Relaxed structures: Pm-3n Mo3Ga(100) on Fm-3m TaN(100)

2 cells of Mo3Ga(100) on 5 of TaN(100), with [01-1] along [01-3]; the film is strained by −0.6% and −0.6% in the plane and +0.4% along its normal. The learned potential PET-MAD placed the film on the substrate, for up to three pairs of terminations. DFT then relaxed up to 6 Å on each side of the interface, with the rest of the substrate held and the rest of the film rigid, and the same atoms of each slab alone.

The interface (10 Ga, 30 Mo, 30 N and 30 Ta atoms), relaxed in r2SCAN+rVV10:
100
Lattice="3.1032 6.2063 0 -6.2063 3.1032 0 0 0 38.4" pbc="T T F"
N -3.381 3.003 6.952
N -0.277 3.003 6.952
N -3.381 6.106 6.952
N -0.277 6.106 6.952
N 2.826 6.106 6.952
Ta -1.831 1.448 7.313
Ta -4.934 4.551 7.313
Ta -1.831 4.551 7.313
Ta 1.272 4.551 7.313
Ta -1.831 7.654 7.313
Ta -3.341 3.025 9.239
Ta -0.238 3.025 9.239
Ta -3.341 6.128 9.239
Ta -0.238 6.128 9.239
Ta 2.865 6.128 9.239
N -1.789 1.476 9.49
N -4.892 4.58 9.49
N -1.789 4.58 9.49
N 1.314 4.58 9.49
N -1.789 7.683 9.49
N -3.404 3.011 11.493
N -0.301 3.011 11.493
N -3.404 6.114 11.493
N -0.301 6.114 11.493
N 2.802 6.114 11.493
Ta -1.844 1.462 11.705
Ta -4.947 4.565 11.705
Ta -1.844 4.565 11.705
Ta 1.259 4.565 11.705
Ta -1.844 7.668 11.705
Ta -3.188 3.029 13.732
Ta -0.426 3.011 13.738
Ta 2.838 5.961 13.705
Ta -0.229 6.126 13.686
Ta -3.326 6.282 13.7
N -4.91 4.573 13.78
N 1.15 4.483 13.945
N -1.639 7.738 13.945
N -1.766 1.304 14.008
N -1.826 4.743 13.996
N -3.456 3.008 15.94
N -0.158 3.031 15.946
Ta -4.92 4.558 15.918
N -3.303 5.984 15.94
N 2.777 6.261 15.944
Ta -1.834 1.654 16.143
Ta -1.784 4.398 16.13
Ta 1.438 4.597 16.092
N -0.253 6.123 16.081
Ta -1.946 7.652 16.088
N -4.904 4.571 18.038
N 1.156 4.515 18.149
N -1.653 7.733 18.148
N -1.735 1.543 18.231
N -1.865 4.495 18.228
Ta -3.534 6.173 18.175
Ta -3.171 9.172 18.167
Ta -0.252 6.123 18.49
Ta -3.351 2.943 18.939
Ta -0.249 3.099 18.935
Mo -1.359 0.782 20.237
Mo -2.239 5.261 20.238
Ga -3.346 7.677 21.052
Mo 0.924 2.645 21.413
Ga -1.794 3.021 21.446
Mo -4.511 3.396 21.421
Mo 0.181 4.941 21.463
Mo -0.667 7.305 21.463
Mo -1.006 0.677 22.682
Mo -2.581 5.365 22.684
Mo -2.971 2.642 23.899
Mo -0.616 3.4 23.898
Mo 1.708 4.199 23.87
Ga -4.897 4.573 23.9
Ga -0.242 6.124 23.902
Mo -2.193 8.049 23.872
Mo -1.023 0.693 25.125
Mo -2.564 5.35 25.126
Mo 0.922 2.632 26.359
Ga -1.794 3.022 26.36
Mo -4.509 3.411 26.36
Mo 0.146 4.962 26.36
Mo -0.63 7.286 26.359
Ga -3.346 7.676 26.36
Mo -1.017 0.694 27.609
Mo -2.569 5.349 27.609
Ga -4.896 4.573 28.733
Ga -0.242 6.125 28.733
Mo -2.946 2.638 28.828
Mo -0.642 3.405 28.826
Mo 1.709 4.189 28.828
Mo -2.194 8.06 28.826
Mo -1.017 0.694 30.166
Mo -2.568 5.349 30.166
Mo 0.927 2.626 31.039
Mo -4.507 3.421 31.039
Mo 0.148 4.973 31.039
Mo -0.625 7.28 31.039
Ga -1.79 3.022 31.389
Ga -3.341 7.676 31.389

The strained slab of Pm-3n Mo3Ga(100) alone (10 Ga and 30 Mo atoms), relaxed in r2SCAN+rVV10:
40
Lattice="3.1032 6.2063 0 -6.2063 3.1032 0 0 0 25.6" pbc="T T F"
Mo -0.509 0.866 7.23
Mo -3.066 5.19 7.228
Ga -1.783 3.031 8.206
Ga -3.334 7.684 8.212
Mo 0.921 2.671 8.438
Mo -4.489 3.389 8.437
Mo 0.142 5.008 8.471
Mo -0.603 7.259 8.472
Mo -1.031 0.698 9.525
Mo -2.534 5.363 9.523
Mo -2.942 2.65 10.821
Mo -0.623 3.411 10.819
Mo 1.714 4.192 10.822
Ga -4.886 4.582 10.843
Mo -2.176 8.075 10.821
Ga -0.231 6.133 10.877
Mo -1.003 0.704 12.067
Mo -2.562 5.357 12.066
Mo 0.933 2.641 13.296
Ga -1.783 3.031 13.297
Mo -4.498 3.42 13.297
Mo 0.157 4.971 13.297
Mo -0.619 7.295 13.296
Ga -3.335 7.685 13.297
Mo -1.006 0.703 14.546
Mo -2.558 5.358 14.546
Ga -4.885 4.582 15.669
Ga -0.231 6.134 15.669
Mo -2.935 2.647 15.765
Mo -0.631 3.414 15.762
Mo 1.72 4.198 15.765
Mo -2.183 8.069 15.762
Mo -1.006 0.703 17.102
Mo -2.557 5.358 17.102
Mo 0.938 2.635 17.976
Mo -4.496 3.43 17.975
Mo 0.159 4.982 17.975
Mo -0.614 7.289 17.976
Ga -1.779 3.031 18.326
Ga -3.33 7.685 18.326

The interface (10 Ga, 30 Mo, 30 N and 30 Ta atoms), relaxed in r2SCAN+rVV10:
100
Lattice="3.1032 6.2063 0 -6.2063 3.1032 0 0 0 38.4" pbc="T T F"
N -3.381 3.003 6.836
N -0.277 3.003 6.836
N -3.381 6.106 6.836
N -0.277 6.106 6.836
N 2.826 6.106 6.836
Ta -1.831 1.448 7.197
Ta -4.934 4.551 7.197
Ta -1.831 4.551 7.197
Ta 1.272 4.551 7.197
Ta -1.831 7.654 7.197
Ta -3.341 3.025 9.122
Ta -0.238 3.025 9.122
Ta -3.341 6.128 9.122
Ta -0.238 6.128 9.122
Ta 2.865 6.128 9.122
N -1.789 1.476 9.374
N -4.892 4.58 9.374
N -1.789 4.58 9.374
N 1.314 4.58 9.374
N -1.789 7.683 9.374
N -3.404 3.011 11.377
N -0.301 3.011 11.377
N -3.404 6.114 11.377
N -0.301 6.114 11.377
N 2.802 6.114 11.377
Ta -1.844 1.462 11.588
Ta -4.947 4.565 11.588
Ta -1.844 4.565 11.588
Ta 1.259 4.565 11.588
Ta -1.844 7.668 11.588
Ta -3.189 3.01 13.594
Ta -0.409 2.988 13.619
Ta 2.893 5.973 13.589
Ta -0.159 6.12 13.597
Ta -3.322 6.263 13.605
N 1.183 4.467 13.782
N -4.882 4.569 13.77
N -1.814 4.726 13.776
N -1.612 7.69 13.813
N -1.735 1.322 13.905
N -3.433 3.014 15.799
N -0.067 3.08 15.821
N -3.313 6.005 15.84
N 2.804 6.269 15.819
Ta -1.769 4.383 15.901
Ta 1.548 4.597 15.898
N -0.214 6.122 15.887
Ta -1.907 7.688 15.938
Ta -1.785 1.657 16.055
Ta -4.95 4.541 16.058
N -1.876 4.579 17.941
N 1.325 4.509 17.97
Ta 2.932 6.049 18.043
N -1.627 7.748 18.012
Ta -0.311 3.041 18.099
N -1.823 1.486 18.222
N -4.801 4.564 18.217
Ta -0.188 6.133 18.179
Ta -3.212 6.161 18.472
Ta -3.329 3.05 18.978
Mo -1.588 1.015 20.394
Mo -5.337 4.83 20.45
Ga -1.097 3.712 20.639
Ga -2.758 8.312 20.62
Mo -0.779 6.399 20.759
Mo -3.068 5.611 20.918
Mo -3.475 2.902 21.642
Mo 1.162 4.487 21.712
Mo 0.009 0.196 23.015
Mo -0.775 2.514 23.025
Mo -1.526 4.846 23.093
Ga -4.319 5.212 23.129
Ga 0.43 6.807 23.066
Mo -2.336 7.188 23.102
Mo -3.479 2.897 24.246
Mo 1.173 4.466 24.22
Mo -1.547 0.971 25.512
Mo 0.782 1.748 25.511
Ga -1.156 3.687 25.512
Mo -3.099 5.626 25.512
Mo -0.769 6.403 25.511
Ga -2.708 8.342 25.512
Mo -3.485 2.913 26.72
Mo 1.17 4.465 26.72
Ga -4.258 5.239 27.948
Ga 0.397 6.791 27.948
Mo 0.01 0.19 27.986
Mo -0.77 2.53 27.994
Mo -1.542 4.844 27.986
Mo -2.321 7.184 27.994
Mo -3.483 2.913 29.243
Mo 1.172 4.464 29.243
Mo -1.56 0.978 30.376
Mo 0.795 1.761 30.377
Mo -3.112 5.633 30.376
Mo -0.757 6.416 30.377
Ga -1.155 3.689 30.525
Ga -2.707 8.344 30.525
Mo -3.439 2.797 31.547
Mo 1.215 4.348 31.547

The strained slab of Pm-3n Mo3Ga(100) alone (10 Ga and 30 Mo atoms), relaxed in r2SCAN+rVV10:
40
Lattice="3.1032 6.2063 0 -6.2063 3.1032 0 0 0 25.6" pbc="T T F"
Ga -1.115 3.742 7.295
Ga -2.667 8.397 7.295
Mo -1.476 1.034 7.557
Mo 0.798 1.795 7.558
Mo -3.029 5.689 7.556
Mo -0.754 6.449 7.558
Mo -3.443 2.966 8.45
Mo 1.212 4.518 8.449
Mo 0.055 0.234 9.842
Mo -0.732 2.596 9.843
Mo -1.496 4.889 9.842
Mo -2.283 7.25 9.843
Ga -4.217 5.294 9.895
Ga 0.438 6.845 9.895
Mo -3.441 2.965 11.02
Mo 1.214 4.517 11.02
Mo -1.505 1.029 12.3
Mo 0.824 1.805 12.299
Ga -1.114 3.745 12.299
Mo -3.057 5.683 12.3
Mo -0.727 6.46 12.299
Ga -2.666 8.399 12.299
Mo -3.442 2.971 13.507
Mo 1.212 4.522 13.507
Ga -4.215 5.296 14.736
Ga 0.439 6.848 14.736
Mo 0.052 0.247 14.774
Mo -0.728 2.587 14.782
Mo -1.5 4.902 14.774
Mo -2.279 7.242 14.782
Mo -3.441 2.97 16.03
Mo 1.214 4.522 16.03
Mo -1.518 1.036 17.163
Mo 0.837 1.819 17.164
Mo -3.07 5.691 17.163
Mo -0.715 6.473 17.164
Ga -1.113 3.747 17.313
Ga -2.665 8.401 17.313
Mo -3.397 2.854 18.334
Mo 1.257 4.406 18.334
